Relaxed structures from a DFT study of these cases:
- a Si dangling bond (backed by three C) with added F near the interface of SiO2 on 4H-SiC(11-20)
- a Si dangling bond (backed by three C) near the interface of SiO2 on 4H-SiC(11-20)

They can include metastable forms and reference structures, such as a clean host or a free molecule. Learned potentials proposed many of the starting structures, and made any amorphous part.

A periodic cell (C80FH3O57Si106, charge +1, net moment 1 μB), relaxed in r2SCAN:
247
Lattice="10.6618 0 0 0 10.0772 0 0.455 0.5969 26.1351" pbc="T T T"
C 8.104 2.125 0.515
Si 2.804 0.167 0.607
C 2.824 2.091 0.579
C 4.546 7.09 0.643
C 6.417 9.532 0.612
Si 8.118 0.225 0.706
Si 4.571 5.201 0.704
C 10.045 7.237 0.737
Si 6.34 7.637 0.651
Si 1.02 2.651 0.762
Si 6.331 2.738 0.758
C 0.934 4.547 0.77
C 6.338 4.61 0.804
Si 9.921 5.369 0.771
C 1.084 9.53 0.75
Si 1.168 7.686 0.885
Si 9.021 2.748 2.126
Si 0.126 0.192 2.218
Si 5.448 0.168 2.156
Si 3.698 2.686 2.176
C 3.685 4.571 2.23
C 7.266 7.126 2.216
Si 3.717 7.731 2.237
Si 9.043 7.79 2.226
C 3.674 9.635 2.189
C 9.013 9.677 2.225
C 0.12 2.075 2.259
C 5.463 2.057 2.253
C 9.027 4.639 2.259
Si 1.911 5.182 2.277
Si 7.248 5.242 2.295
C 1.981 7.053 2.369
Si 2.801 0.189 3.741
C 2.796 2.081 3.739
C 8.135 2.111 3.718
C 6.357 9.638 3.726
Si 8.128 0.218 3.753
Si 1.013 2.703 3.787
Si 6.352 2.704 3.774
C 1.017 4.584 3.812
C 6.349 4.594 3.805
Si 4.577 5.221 3.769
Si 9.91 5.236 3.794
C 4.61 7.122 3.769
C 9.913 7.138 3.78
Si 1.035 7.742 3.817
Si 6.377 7.755 3.756
C 1.028 9.632 3.764
Si 0.135 0.194 5.305
Si 5.466 0.193 5.283
C 0.131 2.085 5.327
C 5.465 2.086 5.315
Si 3.687 2.709 5.287
Si 9.019 2.719 5.285
C 3.688 4.599 5.311
C 9.019 4.606 5.325
Si 1.913 5.229 5.328
Si 7.243 5.235 5.322
C 1.922 7.125 5.347
C 7.252 7.131 5.309
Si 3.699 7.75 5.3
Si 9.024 7.761 5.309
C 3.69 9.639 5.295
C 9.014 9.652 5.303
Si 2.802 0.197 6.838
Si 8.131 0.202 6.84
C 2.798 2.091 6.841
C 8.129 2.096 6.84
Si 6.352 2.716 6.847
Si 4.58 5.235 6.841
Si 9.912 5.24 6.85
C 4.585 7.131 6.843
Si 6.36 7.758 6.838
C 6.353 9.646 6.843
Si 1.02 2.716 6.859
C 1.024 4.604 6.868
C 6.354 4.605 6.858
C 9.914 7.137 6.854
Si 1.03 7.757 6.863
C 1.023 9.646 6.857
Si 5.465 0.201 8.387
Si 10.796 0.204 8.393
C 5.462 2.095 8.398
C 10.793 2.098 8.414
Si 3.684 2.718 8.376
Si 9.018 2.724 8.38
C 3.69 4.606 8.385
C 9.023 4.612 8.388
Si 1.916 5.241 8.393
Si 7.248 5.243 8.377
C 1.921 7.137 8.402
C 7.251 7.139 8.384
Si 3.696 7.759 8.372
Si 9.027 7.764 8.383
C 3.688 9.648 8.394
C 9.017 9.652 8.392
C 2.788 2.093 9.926
C 8.129 2.101 9.933
Si 6.352 2.723 9.926
C 1.03 4.613 9.941
C 6.36 4.613 9.919
Si 4.585 5.243 9.905
Si 9.918 5.246 9.911
C 4.593 7.138 9.907
C 9.925 7.141 9.926
Si 1.035 7.766 9.929
Si 6.368 7.77 9.912
C 1.019 9.659 9.948
Si 2.797 10.277 9.934
Si 8.133 10.283 9.929
Si 1.014 2.728 9.951
C 6.351 9.658 9.95
Si 3.676 2.72 11.439
C 3.693 4.6 11.447
C 9.033 4.616 11.45
Si 7.266 5.264 11.421
C 7.287 7.153 11.444
Si 3.705 7.759 11.43
C 5.446 2.102 11.486
C 10.787 2.119 11.537
Si 9.002 2.73 11.469
Si 1.926 5.252 11.464
C 1.932 7.146 11.467
Si 9.059 7.778 11.461
C 3.687 9.648 11.495
C 9.018 9.666 11.48
Si 5.453 10.283 11.498
Si 10.8 10.297 11.492
Si 4.593 5.234 12.949
C 4.649 7.09 12.905
C 2.785 2.072 12.986
C 8.056 2.082 13.016
Si 6.33 2.792 12.986
C 6.376 4.643 12.961
C 1.077 4.662 13.041
Si 9.952 5.268 12.956
C 9.957 7.151 13.01
Si 6.397 7.745 12.97
Si 1.073 7.797 13.01
C 1.024 9.67 13.038
Si 8.099 10.257 13.019
Si 1.009 2.766 13.092
C 6.324 9.651 13.061
Si 2.808 10.253 13.057
Si 7.328 5.276 14.437
Si 3.862 7.66 14.436
Si 3.511 2.812 14.454
Si 8.969 2.755 14.453
C 3.657 4.643 14.541
C 9.062 4.625 14.466
C 7.275 7.108 14.508
C 2.059 7.272 14.536
Si 9.024 7.716 14.544
C 8.997 9.576 14.501
Si 10.71 10.245 14.542
C 10.71 2.063 14.607
Si 1.933 5.421 14.576
C 3.771 9.527 14.582
C 5.403 2.554 14.705
Si 5.553 9.995 14.743
O 5.716 1.443 15.386
H 8.514 9.946 15.414
O 4.756 7.107 15.742
F 2.912 2.183 15.776
Si 4.971 4.289 15.818
O 6.482 4.844 15.793
O 0.953 5.085 15.822
Si 10.007 5.334 15.93
O 9.705 6.946 15.866
O 3.119 9.429 15.894
O 0.603 9.526 15.896
O 8.412 2.385 15.965
O 0.292 2.472 16.007
Si 6.32 7.583 16.042
Si 1.783 8.424 16.001
O 6.263 9.21 15.965
Si 9.641 2.831 16.965
O 9.576 4.454 17.228
O 4.436 4.273 17.311
O 1.633 7.57 17.345
O 6.948 7.188 17.482
O 9.624 2.065 18.342
Si 4.566 4.159 18.931
Si 7.164 7.943 18.932
O 8.593 8.721 18.942
Si 1.698 7.736 18.956
O 5.848 8.877 19.063
O 3.264 8.013 19.22
O 3.94 2.76 19.338
O 6.122 4.234 19.333
O 0.594 8.849 19.349
O 3.841 10.384 19.627
O 3.745 5.31 19.687
O 1.384 6.394 19.81
Si 4.432 8.928 19.839
Si 9.29 2.052 19.924
Si 9.792 9.117 19.989
O 7.744 2.384 20.191
O 7.192 6.987 20.217
Si 3.302 1.639 20.28
O 1.697 1.803 20.276
O 9.626 0.575 20.415
O 10.188 3.118 20.732
Si 6.85 3.633 20.66
Si 2.505 5.61 20.696
Si 1.018 2.872 21.288
O 1.844 4.262 21.272
O 7.732 4.775 21.366
O 9.689 8.334 21.387
O 4.651 8.533 21.386
O 5.734 3.208 21.721
Si 7.188 6.261 21.664
O 3.693 1.691 21.843
O 3.067 6.489 21.941
O 5.675 6.265 22.246
Si 4.419 7.278 22.382
Si 4.979 2.165 22.68
O 1.024 2.274 22.799
O 8.133 6.934 22.788
Si 8.983 8.311 22.835
O 5.914 0.903 22.981
O 7.984 9.539 23.137
Si 7.203 0.645 23.921
O 8.086 2.013 23.919
O 4.352 7.857 23.885
O 4.532 2.882 24.042
O 10.043 3.769 24.032
O 10.146 8.277 23.965
Si 0.86 3.131 24.158
O 2.225 4.024 24.326
O 7.593 4.556 24.431
Si 8.647 3.298 24.733
Si 3.638 3.67 25.114
Si 3.948 8.348 25.362
Si 10.305 8.989 25.401
O 6.474 10.476 25.379
O 4.321 5.099 25.52
Si 7.771 5.8 25.491
O 7.451 7.427 25.461
O 0.966 9.969 25.525
O 3.866 9.989 25.467
O 9.145 10.119 25.52
O 0.758 2.464 25.636
H 6.013 2.887 25.736
O 9.382 5.659 25.668
O 2.462 7.747 25.705
H 1.916 5.539 26.034

A periodic cell (C80FH3O57Si106, charge +2), relaxed in r2SCAN:
247
Lattice="10.6618 0 0 0 10.0772 0 0.455 0.5969 26.1351" pbc="T T T"
C 8.097 2.132 0.513
Si 2.805 0.182 0.596
C 2.816 2.1 0.574
C 4.537 7.095 0.637
Si 6.332 7.636 0.644
C 6.411 9.536 0.6
Si 8.117 0.236 0.703
Si 1.012 2.654 0.748
Si 6.323 2.743 0.747
Si 4.562 5.205 0.693
C 10.037 7.24 0.738
C 1.074 9.539 0.739
C 0.925 4.552 0.766
C 6.329 4.615 0.796
Si 9.909 5.369 0.765
Si 1.158 7.677 0.885
Si 9.01 2.749 2.12
Si 0.116 0.194 2.229
Si 5.444 0.176 2.152
C 5.455 2.063 2.249
Si 3.688 2.692 2.168
C 3.678 4.577 2.226
C 7.26 7.129 2.213
Si 3.716 7.734 2.23
Si 9.034 7.791 2.228
C 3.667 9.638 2.182
C 9.008 9.68 2.226
C 0.115 2.077 2.253
C 9.021 4.641 2.256
Si 1.901 5.184 2.271
Si 7.237 5.243 2.287
C 1.978 7.059 2.369
Si 2.802 0.194 3.743
C 2.792 2.085 3.736
C 8.13 2.113 3.716
C 6.351 9.64 3.719
Si 8.123 0.222 3.758
Si 1.008 2.705 3.784
Si 6.344 2.708 3.771
C 1.012 4.587 3.81
C 6.344 4.597 3.802
Si 4.569 5.225 3.766
Si 9.902 5.237 3.793
C 4.604 7.124 3.765
C 9.909 7.138 3.778
Si 1.032 7.743 3.823
Si 6.373 7.755 3.756
C 1.025 9.634 3.76
Si 0.133 0.198 5.313
Si 5.463 0.195 5.289
C 0.127 2.086 5.325
C 5.463 2.087 5.314
Si 3.682 2.712 5.286
Si 9.013 2.723 5.285
C 3.686 4.601 5.309
C 9.016 4.608 5.324
Si 1.91 5.231 5.329
Si 7.237 5.237 5.322
C 1.92 7.126 5.347
C 7.249 7.133 5.306
Si 3.698 7.751 5.303
Si 9.021 7.761 5.314
C 3.688 9.64 5.293
C 9.012 9.652 5.3
Si 2.802 0.198 6.844
Si 8.13 0.204 6.849
C 2.797 2.092 6.839
C 8.128 2.096 6.84
Si 6.349 2.719 6.85
Si 4.577 5.237 6.843
C 4.584 7.132 6.841
Si 6.359 7.759 6.843
C 6.353 9.647 6.841
Si 1.018 2.719 6.861
C 1.023 4.605 6.867
C 6.353 4.606 6.857
Si 9.909 5.242 6.853
C 9.913 7.137 6.853
Si 1.03 7.758 6.869
C 1.022 9.646 6.855
Si 5.465 0.203 8.395
Si 10.796 0.206 8.401
C 5.462 2.096 8.398
C 10.792 2.098 8.413
Si 3.683 2.72 8.379
Si 9.017 2.726 8.384
C 3.691 4.607 8.384
C 9.023 4.612 8.388
Si 1.916 5.242 8.397
Si 7.247 5.245 8.382
C 1.921 7.137 8.402
C 7.251 7.14 8.383
Si 3.698 7.759 8.378
Si 9.027 7.764 8.389
C 3.689 9.648 8.393
C 9.017 9.652 8.392
C 2.789 2.094 9.922
C 8.128 2.101 9.933
Si 6.35 2.726 9.935
C 1.031 4.614 9.94
C 6.362 4.614 9.92
Si 4.586 5.245 9.911
Si 9.919 5.247 9.916
C 4.594 7.138 9.907
C 9.926 7.142 9.925
Si 1.036 7.767 9.935
Si 6.369 7.772 9.919
C 1.02 9.659 9.947
Si 2.799 10.279 9.94
Si 8.132 10.284 9.938
Si 1.013 2.73 9.957
C 6.35 9.659 9.952
Si 3.675 2.722 11.442
C 3.698 4.603 11.448
Si 7.267 5.267 11.429
C 7.288 7.155 11.444
Si 3.708 7.76 11.437
C 5.448 2.106 11.493
C 10.784 2.119 11.536
Si 8.997 2.733 11.476
C 9.036 4.617 11.45
Si 1.929 5.252 11.47
C 1.934 7.146 11.468
Si 9.06 7.779 11.467
C 3.688 9.648 11.495
C 9.017 9.667 11.481
Si 5.455 10.288 11.51
Si 10.798 10.297 11.498
C 4.653 7.094 12.907
C 2.776 2.068 12.972
C 8.054 2.086 13.02
Si 6.319 2.803 13.015
C 1.084 4.661 13.041
C 6.382 4.652 12.965
Si 4.594 5.233 12.963
Si 9.957 5.268 12.961
C 9.96 7.152 13.009
Si 1.073 7.793 13.016
Si 6.401 7.751 12.976
C 1.021 9.668 13.039
Si 8.096 10.261 13.028
Si 1.008 2.767 13.096
C 6.323 9.654 13.065
Si 2.801 10.253 13.058
Si 3.533 2.787 14.438
Si 7.336 5.288 14.447
Si 3.868 7.657 14.445
Si 8.966 2.761 14.46
C 3.679 4.628 14.545
C 9.069 4.628 14.467
C 7.283 7.119 14.505
C 2.066 7.267 14.536
Si 9.027 7.72 14.548
C 8.999 9.58 14.504
Si 10.709 10.247 14.548
C 10.713 2.066 14.613
Si 1.956 5.406 14.584
C 3.767 9.537 14.588
C 5.399 2.575 14.729
Si 5.557 10.005 14.76
O 5.746 1.436 15.395
H 8.513 9.945 15.418
F 2.899 2.159 15.747
O 4.757 7.117 15.744
Si 5.032 4.228 15.807
O 6.502 4.904 15.814
O 0.963 5.083 15.823
Si 10.018 5.337 15.933
O 9.716 6.95 15.863
O 3.123 9.419 15.89
O 0.61 9.527 15.896
O 8.412 2.391 15.968
O 0.29 2.477 16.005
Si 6.324 7.576 16.047
Si 1.78 8.416 16.003
O 6.268 9.202 15.967
Si 9.639 2.836 16.97
O 9.584 4.458 17.23
O 4.471 4.226 17.297
O 1.636 7.565 17.345
O 6.958 7.191 17.487
O 9.616 2.066 18.344
Si 4.581 4.137 18.915
Si 7.175 7.947 18.934
O 8.607 8.72 18.943
Si 1.71 7.725 18.957
O 5.859 8.881 19.072
O 3.281 7.982 19.215
O 3.971 2.735 19.34
O 6.132 4.234 19.341
O 0.612 8.845 19.355
O 3.813 10.359 19.622
O 3.741 5.281 19.665
O 1.388 6.384 19.809
Si 4.436 8.916 19.834
Si 9.289 2.048 19.927
Si 9.807 9.117 19.984
O 7.744 2.372 20.211
O 7.206 6.991 20.224
Si 3.302 1.626 20.269
O 1.699 1.808 20.263
O 9.64 0.573 20.417
O 10.187 3.118 20.732
Si 6.854 3.629 20.665
Si 2.515 5.595 20.682
Si 1.019 2.872 21.276
O 1.848 4.258 21.28
O 7.737 4.77 21.376
O 9.699 8.334 21.386
O 4.654 8.531 21.386
O 5.737 3.21 21.734
Si 7.198 6.258 21.663
O 3.689 1.679 21.836
O 3.082 6.472 21.929
O 5.689 6.268 22.258
Si 4.424 7.271 22.37
Si 4.97 2.16 22.668
O 1.021 2.272 22.793
O 8.143 6.927 22.797
Si 8.988 8.306 22.824
O 5.903 0.896 22.982
O 7.989 9.532 23.146
Si 7.197 0.641 23.904
O 8.081 2.007 23.923
O 4.342 7.852 23.881
O 4.52 2.868 24.042
O 10.036 3.775 24.031
O 10.15 8.277 23.966
Si 0.854 3.133 24.143
O 2.213 4.032 24.328
O 7.582 4.554 24.428
Si 8.64 3.3 24.717
Si 3.631 3.675 25.097
Si 3.941 8.351 25.347
Si 10.292 8.979 25.398
O 6.476 10.47 25.376
O 4.313 5.101 25.513
Si 7.764 5.806 25.475
O 7.446 7.434 25.458
O 0.961 9.977 25.544
O 3.855 9.994 25.462
O 9.156 10.128 25.527
O 0.752 2.464 25.627
H 6.005 2.882 25.728
O 9.373 5.668 25.662
O 2.45 7.759 25.703
H 1.905 5.542 26.027

A periodic cell (C80FH3O57Si106, charge +1, net moment 1 μB), relaxed in r2SCAN:
247
Lattice="10.6618 0 0 0 10.0772 0 0.455 0.5969 26.1351" pbc="T T T"
C 8.105 2.123 0.507
Si 2.805 0.173 0.613
C 2.83 2.093 0.571
C 4.554 7.093 0.648
C 6.418 9.531 0.607
Si 8.12 0.223 0.699
Si 4.574 5.203 0.704
C 10.051 7.234 0.727
Si 6.346 7.636 0.651
C 1.087 9.527 0.747
Si 1.025 2.648 0.757
Si 6.332 2.736 0.753
C 0.938 4.544 0.765
C 6.34 4.608 0.798
Si 9.924 5.364 0.765
Si 1.176 7.683 0.876
Si 9.025 2.742 2.119
Si 0.128 0.185 2.214
Si 5.451 0.163 2.153
C 5.466 2.051 2.246
Si 3.703 2.683 2.172
C 3.689 4.566 2.228
C 7.272 7.121 2.212
Si 3.721 7.727 2.239
Si 9.049 7.784 2.22
C 3.677 9.631 2.19
C 9.016 9.671 2.219
C 0.125 2.069 2.253
C 9.03 4.633 2.252
Si 1.915 5.176 2.273
Si 7.252 5.236 2.289
C 1.985 7.047 2.362
Si 2.805 0.181 3.742
Si 8.132 0.208 3.748
C 2.8 2.073 3.734
C 8.14 2.101 3.71
C 6.361 9.629 3.721
Si 1.018 2.693 3.783
Si 6.357 2.695 3.766
C 1.021 4.575 3.807
C 6.353 4.585 3.798
Si 4.582 5.212 3.767
Si 9.914 5.226 3.789
C 4.615 7.113 3.769
C 9.918 7.128 3.774
Si 1.039 7.733 3.812
Si 6.383 7.745 3.753
C 1.032 9.622 3.759
Si 0.14 0.181 5.301
Si 5.471 0.18 5.279
C 0.136 2.072 5.321
C 5.47 2.072 5.303
Si 3.692 2.696 5.284
Si 9.024 2.706 5.278
C 3.692 4.586 5.308
C 9.024 4.593 5.319
Si 1.918 5.216 5.324
Si 7.248 5.221 5.316
C 1.926 7.112 5.342
C 7.257 7.118 5.303
Si 3.704 7.737 5.3
Si 9.029 7.747 5.304
C 3.694 9.626 5.295
C 9.02 9.638 5.296
Si 2.807 0.18 6.838
Si 8.136 0.185 6.835
C 2.804 2.075 6.839
C 8.136 2.079 6.831
Si 6.357 2.699 6.834
C 6.359 4.588 6.85
Si 4.584 5.218 6.839
Si 9.916 5.222 6.845
C 4.59 7.114 6.842
C 9.919 7.119 6.848
Si 6.365 7.741 6.834
C 6.359 9.628 6.837
Si 1.026 2.699 6.854
C 1.028 4.587 6.863
Si 1.034 7.74 6.859
C 1.029 9.628 6.852
C 5.469 2.074 8.375
C 10.801 2.078 8.407
Si 3.691 2.696 8.378
Si 9.026 2.702 8.372
C 3.694 4.585 8.384
C 9.027 4.59 8.382
Si 1.92 5.22 8.389
Si 7.252 5.222 8.37
C 1.926 7.116 8.398
C 7.256 7.117 8.378
Si 3.701 7.739 8.371
Si 9.032 7.742 8.378
C 3.694 9.628 8.396
C 9.024 9.631 8.386
Si 5.472 10.258 8.381
Si 10.802 10.261 8.389
C 2.798 2.071 9.934
C 8.138 2.076 9.922
Si 1.026 2.702 9.947
Si 6.358 2.696 9.899
C 1.033 4.589 9.934
C 6.362 4.588 9.907
Si 4.587 5.216 9.906
Si 9.921 5.219 9.907
C 4.596 7.114 9.908
C 9.929 7.115 9.921
Si 1.038 7.743 9.924
Si 6.374 7.745 9.908
C 1.026 9.633 9.943
C 6.358 9.629 9.944
Si 2.803 10.257 9.938
Si 8.139 10.258 9.923
C 5.459 2.07 11.433
C 9.033 4.584 11.443
Si 7.266 5.228 11.415
C 7.29 7.119 11.441
Si 3.704 7.74 11.424
C 10.806 2.092 11.525
Si 3.684 2.686 11.462
Si 9.027 2.694 11.456
C 3.687 4.571 11.45
Si 1.919 5.223 11.461
C 1.934 7.119 11.467
Si 9.061 7.749 11.453
C 3.691 9.629 11.509
C 9.027 9.633 11.473
Si 5.462 10.256 11.492
Si 10.808 10.274 11.485
Si 6.375 2.724 12.918
C 6.373 4.592 12.94
Si 4.595 5.186 12.946
C 4.657 7.051 12.902
C 8.1 2.041 12.991
C 2.801 2.087 13.048
C 1.054 4.63 13.03
Si 9.927 5.229 12.959
C 9.954 7.117 13.007
Si 6.404 7.715 12.962
Si 1.066 7.775 13
C 1.032 9.647 13.036
Si 8.108 10.222 13.012
Si 1.034 2.73 13.089
C 6.333 9.605 13.06
Si 2.817 10.262 13.079
C 5.412 2.291 14.425
Si 3.814 7.65 14.369
Si 8.974 2.708 14.457
Si 3.654 2.779 14.542
C 9.024 4.583 14.482
Si 7.268 5.193 14.454
Si 1.901 5.369 14.546
C 7.273 7.05 14.51
C 2.045 7.232 14.538
Si 9.028 7.675 14.536
C 9 9.535 14.503
Si 10.714 10.22 14.534
C 10.721 2.035 14.596
C 3.649 4.647 14.573
C 3.788 9.48 14.609
Si 5.57 9.982 14.746
O 5.908 1.391 15.332
H 8.517 9.919 15.411
O 6.301 4.794 15.757
O 0.933 5.063 15.807
O 4.774 6.91 15.772
F 3.052 2.196 15.887
Si 9.987 5.297 15.931
O 9.69 6.913 15.87
O 3.159 9.33 15.94
O 0.629 9.512 15.888
O 8.46 2.333 15.983
O 0.342 2.442 15.991
Si 4.73 5.161 15.963
Si 1.778 8.385 16.014
O 6.188 9.129 15.989
Si 6.413 7.55 16.052
Si 9.698 2.789 16.959
O 9.592 4.413 17.236
O 4.267 4.818 17.437
O 1.602 7.542 17.366
O 6.965 7.152 17.509
O 9.735 2.03 18.343
Si 7.139 7.97 18.946
O 8.552 8.766 18.935
Si 4.504 4.357 18.985
Si 1.657 7.788 18.973
O 5.806 8.877 19.025
O 3.872 2.914 19.224
O 3.204 8.151 19.211
O 6.08 4.336 19.31
O 0.536 8.896 19.328
O 3.928 10.514 19.613
Si 4.41 9.013 19.831
Si 9.301 2.082 19.899
O 3.764 5.415 19.927
O 1.375 6.472 19.877
O 7.755 2.483 20.046
Si 9.744 9.155 19.993
Si 3.318 1.77 20.212
O 1.707 1.893 20.242
O 7.166 7.046 20.244
O 9.559 0.605 20.445
Si 6.857 3.696 20.592
O 10.173 3.135 20.747
Si 2.449 5.699 20.828
Si 1.008 2.91 21.3
O 1.773 4.338 21.348
O 7.726 4.827 21.332
O 9.652 8.349 21.378
O 4.615 8.58 21.371
O 5.795 3.218 21.682
Si 7.157 6.293 21.675
O 3.696 1.837 21.78
O 2.989 6.598 22.067
O 5.635 6.302 22.235
Si 4.4 7.343 22.398
Si 4.993 2.22 22.647
O 1.028 2.267 22.792
O 8.105 6.951 22.802
Si 8.959 8.327 22.836
O 5.88 0.925 22.97
O 7.954 9.551 23.132
Si 7.172 0.658 23.912
O 8.065 2.019 23.91
O 4.41 7.927 23.897
O 4.555 2.937 24.013
O 10.042 3.755 24.025
O 10.135 8.292 23.952
Si 0.861 3.121 24.156
O 2.225 4.017 24.323
O 7.595 4.56 24.422
Si 8.642 3.296 24.726
Si 3.644 3.68 25.105
Si 3.965 8.368 25.374
Si 10.306 8.991 25.394
O 6.466 10.478 25.375
O 4.314 5.112 25.519
Si 7.775 5.8 25.487
O 7.457 7.426 25.46
O 0.972 9.966 25.519
O 3.874 10.006 25.475
O 9.15 10.122 25.514
O 0.76 2.458 25.634
H 6.013 2.89 25.729
O 9.386 5.655 25.66
O 2.478 7.754 25.695
H 1.921 5.537 26.029

A periodic cell (C80FH3O57Si106, charge +2), relaxed in r2SCAN:
247
Lattice="10.6618 0 0 0 10.0772 0 0.455 0.5969 26.1351" pbc="T T T"
C 8.106 2.124 0.507
Si 2.806 0.175 0.611
C 2.83 2.094 0.572
C 4.555 7.093 0.649
Si 6.346 7.637 0.648
C 6.419 9.532 0.603
Si 8.121 0.224 0.696
Si 4.575 5.203 0.7
C 10.052 7.234 0.727
C 1.089 9.528 0.747
Si 1.026 2.649 0.755
Si 6.334 2.736 0.751
C 0.938 4.544 0.764
C 6.34 4.608 0.797
Si 9.925 5.365 0.762
Si 1.177 7.683 0.874
Si 5.452 0.163 2.149
Si 9.026 2.742 2.115
Si 0.129 0.186 2.211
C 5.467 2.051 2.247
Si 3.704 2.683 2.169
C 3.69 4.567 2.228
C 7.273 7.121 2.212
Si 3.722 7.727 2.236
Si 9.049 7.784 2.216
C 3.678 9.631 2.191
C 9.017 9.671 2.218
C 0.126 2.07 2.253
C 9.031 4.633 2.252
Si 1.917 5.177 2.269
Si 7.253 5.237 2.285
C 1.986 7.047 2.362
Si 2.806 0.181 3.738
Si 8.133 0.208 3.744
C 2.801 2.073 3.736
C 8.141 2.101 3.711
Si 6.384 7.745 3.749
C 6.362 9.629 3.721
Si 1.02 2.694 3.779
Si 6.359 2.696 3.763
C 1.022 4.575 3.807
C 6.355 4.585 3.799
Si 4.583 5.213 3.763
Si 9.916 5.226 3.784
C 4.616 7.113 3.769
C 9.92 7.128 3.774
Si 1.04 7.733 3.808
C 1.033 9.623 3.759
Si 0.141 0.181 5.297
Si 5.472 0.179 5.274
C 0.138 2.071 5.323
C 5.472 2.071 5.308
Si 3.693 2.696 5.28
Si 9.027 2.706 5.273
C 3.694 4.585 5.309
C 9.025 4.593 5.319
Si 1.92 5.216 5.319
Si 7.25 5.221 5.311
C 1.928 7.111 5.342
C 7.259 7.117 5.304
Si 3.705 7.737 5.295
Si 9.03 7.747 5.3
C 3.696 9.626 5.295
C 9.021 9.637 5.297
Si 2.808 0.179 6.833
Si 8.138 0.184 6.829
C 2.807 2.073 6.842
C 8.138 2.078 6.833
Si 1.029 2.699 6.85
Si 6.362 2.699 6.829
Si 4.586 5.217 6.833
Si 9.919 5.222 6.839
C 4.591 7.113 6.843
C 9.921 7.118 6.849
Si 6.366 7.74 6.828
C 6.361 9.627 6.837
C 1.03 4.586 6.864
C 6.36 4.587 6.851
Si 1.036 7.74 6.854
C 1.03 9.628 6.853
C 5.471 2.07 8.384
C 10.804 2.076 8.41
Si 3.693 2.696 8.373
Si 9.03 2.702 8.365
C 3.696 4.584 8.386
C 9.029 4.589 8.383
Si 1.921 5.219 8.383
Si 7.255 5.221 8.363
C 1.927 7.115 8.4
C 7.258 7.116 8.38
Si 3.701 7.738 8.365
Si 9.034 7.741 8.373
C 3.696 9.626 8.397
C 9.026 9.629 8.386
Si 5.473 10.254 8.374
Si 10.804 10.26 8.383
C 2.801 2.068 9.939
C 8.144 2.073 9.926
Si 1.029 2.703 9.942
Si 6.37 2.698 9.889
C 1.035 4.588 9.937
C 6.364 4.586 9.91
Si 4.588 5.215 9.9
Si 9.924 5.219 9.9
C 4.597 7.112 9.91
C 9.931 7.114 9.922
Si 1.039 7.742 9.919
Si 6.374 7.741 9.901
C 1.028 9.632 9.944
C 6.361 9.626 9.943
Si 2.803 10.254 9.93
Si 8.144 10.255 9.917
C 5.452 2.061 11.444
Si 9.038 2.696 11.45
C 9.037 4.583 11.446
Si 7.275 5.23 11.404
C 7.293 7.116 11.443
Si 3.702 7.736 11.417
Si 9.066 7.746 11.45
C 10.818 2.091 11.534
Si 3.682 2.691 11.456
C 3.687 4.57 11.454
Si 1.916 5.224 11.459
C 1.933 7.119 11.47
C 3.691 9.626 11.509
C 9.03 9.631 11.473
Si 5.462 10.242 11.477
Si 10.813 10.27 11.481
Si 6.41 2.752 12.869
C 6.372 4.602 12.944
Si 4.589 5.193 12.94
C 4.656 7.05 12.903
C 8.101 2.039 12.992
C 1.055 4.63 13.037
Si 9.926 5.23 12.96
C 9.954 7.116 13.011
Si 6.407 7.7 12.959
Si 1.064 7.775 12.999
C 1.034 9.648 13.038
C 6.339 9.597 13.048
Si 8.119 10.216 13.006
C 2.825 2.082 13.062
Si 1.027 2.733 13.099
Si 2.816 10.246 13.073
C 5.379 2.329 14.394
Si 3.805 7.635 14.368
Si 8.978 2.712 14.456
C 9.021 4.585 14.484
Si 7.269 5.197 14.461
C 7.267 7.054 14.524
C 2.037 7.238 14.546
Si 9.032 7.673 14.541
C 9.001 9.534 14.504
Si 10.716 10.218 14.538
C 10.719 2.035 14.603
Si 3.585 2.849 14.56
C 3.639 4.684 14.588
Si 1.879 5.386 14.556
C 3.78 9.465 14.607
Si 5.56 9.914 14.702
O 5.775 1.419 15.216
H 8.526 9.919 15.416
O 6.272 4.736 15.725
O 0.924 5.058 15.817
O 4.786 6.923 15.783
F 3.068 2.218 15.911
Si 9.978 5.294 15.944
O 9.687 6.91 15.875
O 3.162 9.337 15.934
O 0.632 9.519 15.892
O 8.437 2.324 15.97
O 0.321 2.441 15.998
Si 4.725 5.184 15.988
Si 1.776 8.389 16.029
O 6.203 9.17 15.984
Si 6.422 7.578 16.067
Si 9.67 2.779 16.969
O 9.565 4.403 17.235
O 1.605 7.54 17.37
O 4.269 4.821 17.451
O 6.973 7.169 17.511
O 9.697 2.014 18.343
O 8.555 8.773 18.941
Si 4.506 4.356 19.008
Si 1.661 7.787 18.985
Si 7.144 7.979 18.968
O 5.806 8.879 19.022
O 3.868 2.913 19.226
O 3.211 8.152 19.201
O 6.086 4.328 19.308
O 0.538 8.896 19.325
O 3.928 10.515 19.604
Si 4.41 9.016 19.835
Si 9.293 2.077 19.915
O 3.768 5.421 19.938
O 1.38 6.471 19.88
Si 9.751 9.154 20.005
O 7.747 2.471 20.065
Si 3.315 1.766 20.217
O 1.704 1.892 20.239
O 7.169 7.041 20.249
O 9.571 0.603 20.457
Si 6.853 3.691 20.604
O 10.175 3.141 20.734
Si 2.45 5.699 20.841
Si 1.006 2.909 21.299
O 1.777 4.333 21.347
O 7.724 4.822 21.338
O 9.655 8.339 21.38
O 4.615 8.58 21.37
O 5.773 3.223 21.677
Si 7.158 6.289 21.686
O 3.693 1.824 21.784
O 2.987 6.602 22.074
O 5.634 6.302 22.236
Si 4.401 7.344 22.404
Si 4.989 2.215 22.65
O 1.022 2.265 22.79
O 8.108 6.948 22.808
Si 8.963 8.324 22.84
O 5.887 0.926 22.964
O 7.959 9.55 23.129
Si 7.176 0.658 23.909
O 8.068 2.019 23.908
O 4.416 7.932 23.899
O 4.554 2.93 24.016
O 10.042 3.758 24.023
O 10.14 8.29 23.953
Si 0.86 3.12 24.155
O 2.225 4.014 24.321
O 7.593 4.56 24.421
Si 8.643 3.297 24.723
Si 3.643 3.679 25.104
Si 3.966 8.371 25.374
Si 10.309 8.991 25.393
O 6.469 10.477 25.372
O 4.314 5.111 25.518
Si 7.775 5.8 25.484
O 7.458 7.427 25.46
O 0.975 9.966 25.521
O 3.876 10.008 25.476
O 9.153 10.122 25.513
O 0.76 2.458 25.634
H 6.012 2.885 25.73
O 9.386 5.654 25.66
O 2.48 7.755 25.696
H 1.921 5.537 26.028
